Relaxed surfaces of ScLiU2O4Cl8 (P-1)

Miller indices refer to the conventional cell with roughly a = 7.8 Å, b = 7.7 Å, c = 6.5 Å, alpha = 107.1°, beta = 107.4°, gamma = 90.2°. A slab's termination, or an adsorbate's site, needn't be the most stable one. Unless it was free, the lattice is the bulk crystal's, which may come from another functional.

A (001) slab (16 Cl, 2 Li, 8 O, 2 Sc and 4 U atoms), relaxed in r2SCAN+rVV10:
32
Lattice="7.7313 0 0 0.0028 7.8372 0 0 0 24.7814" pbc="T T F"
Cl 5.913 0.012 7.717
Cl 1.921 3.929 7.718
Cl 5.835 3.912 7.698
Cl 1.811 7.834 7.715
Sc 7.727 0.003 9.441
U 0.002 3.921 9.447
U 3.859 0.007 9.472
O 3.85 1.776 9.469
O 0.014 2.054 9.452
Li 3.864 3.923 9.452
O 7.725 5.788 9.451
O 3.868 6.074 9.472
Cl 5.938 0.009 11.179
Cl 1.908 3.941 11.2
Cl 5.798 3.911 11.158
Cl 1.786 7.825 11.195
Cl 3.872 1.891 13.582
Cl 7.713 1.921 13.624
Cl 3.997 5.844 13.587
Cl 7.573 5.823 13.602
O 5.787 0.044 15.331
Li 1.916 1.909 15.329
U 5.778 1.911 15.334
O 5.765 3.778 15.329
O 1.93 4.056 15.312
U 1.921 5.825 15.309
Sc 5.784 5.829 15.341
O 1.914 7.595 15.309
Cl 3.859 1.903 17.063
Cl 7.676 1.92 17.083
Cl 3.971 5.836 17.066
Cl 7.598 5.82 17.065

A (001) slab (24 Cl, 3 Li, 12 O, 3 Sc and 6 U atoms), relaxed in r2SCAN+rVV10 with the first 16 atoms held:
48
Lattice="7.7313 0 0 0.0028 7.8372 0 0 0 30.6365" pbc="T T F"
Cl 3.875 1.891 13.565
Cl 7.719 1.924 13.614
Cl 7.579 5.826 13.594
Cl 3.981 5.851 13.58
O 5.794 0.049 15.32
Li 1.913 1.913 15.318
U 5.778 1.913 15.318
O 5.763 3.778 15.317
O 1.926 4.062 15.321
U 1.914 5.832 15.318
Sc 5.78 5.832 15.318
O 1.903 7.602 15.315
Cl 3.838 1.903 17.023
Cl 3.981 5.838 17.043
Cl 7.682 1.936 17.071
Cl 7.578 5.814 17.056
Cl 5.913 0.012 7.717
Cl 1.921 3.929 7.718
Cl 5.835 3.912 7.698
Cl 1.811 7.834 7.715
Sc 7.727 0.003 9.441
U 0.002 3.921 9.447
U 3.859 0.007 9.472
O 3.85 1.776 9.469
O 0.014 2.054 9.452
Li 3.864 3.923 9.452
O 7.725 5.788 9.451
O 3.868 6.074 9.472
Cl 5.938 0.009 11.179
Cl 1.908 3.941 11.2
Cl 5.798 3.911 11.158
Cl 1.786 7.825 11.195
Cl 2.043 3.839 19.442
Cl 1.92 7.723 19.437
Cl 5.619 3.818 19.458
Cl 5.762 7.753 19.479
O 3.811 1.773 21.184
O 7.707 2.051 21.168
Sc 3.83 3.824 21.196
U 7.698 3.82 21.164
O 7.691 5.59 21.164
O 3.835 5.877 21.186
U 3.826 7.743 21.189
Li 7.695 7.741 21.184
Cl 2.017 3.831 22.921
Cl 5.643 3.815 22.92
Cl 1.907 7.735 22.918
Cl 5.724 7.752 22.938
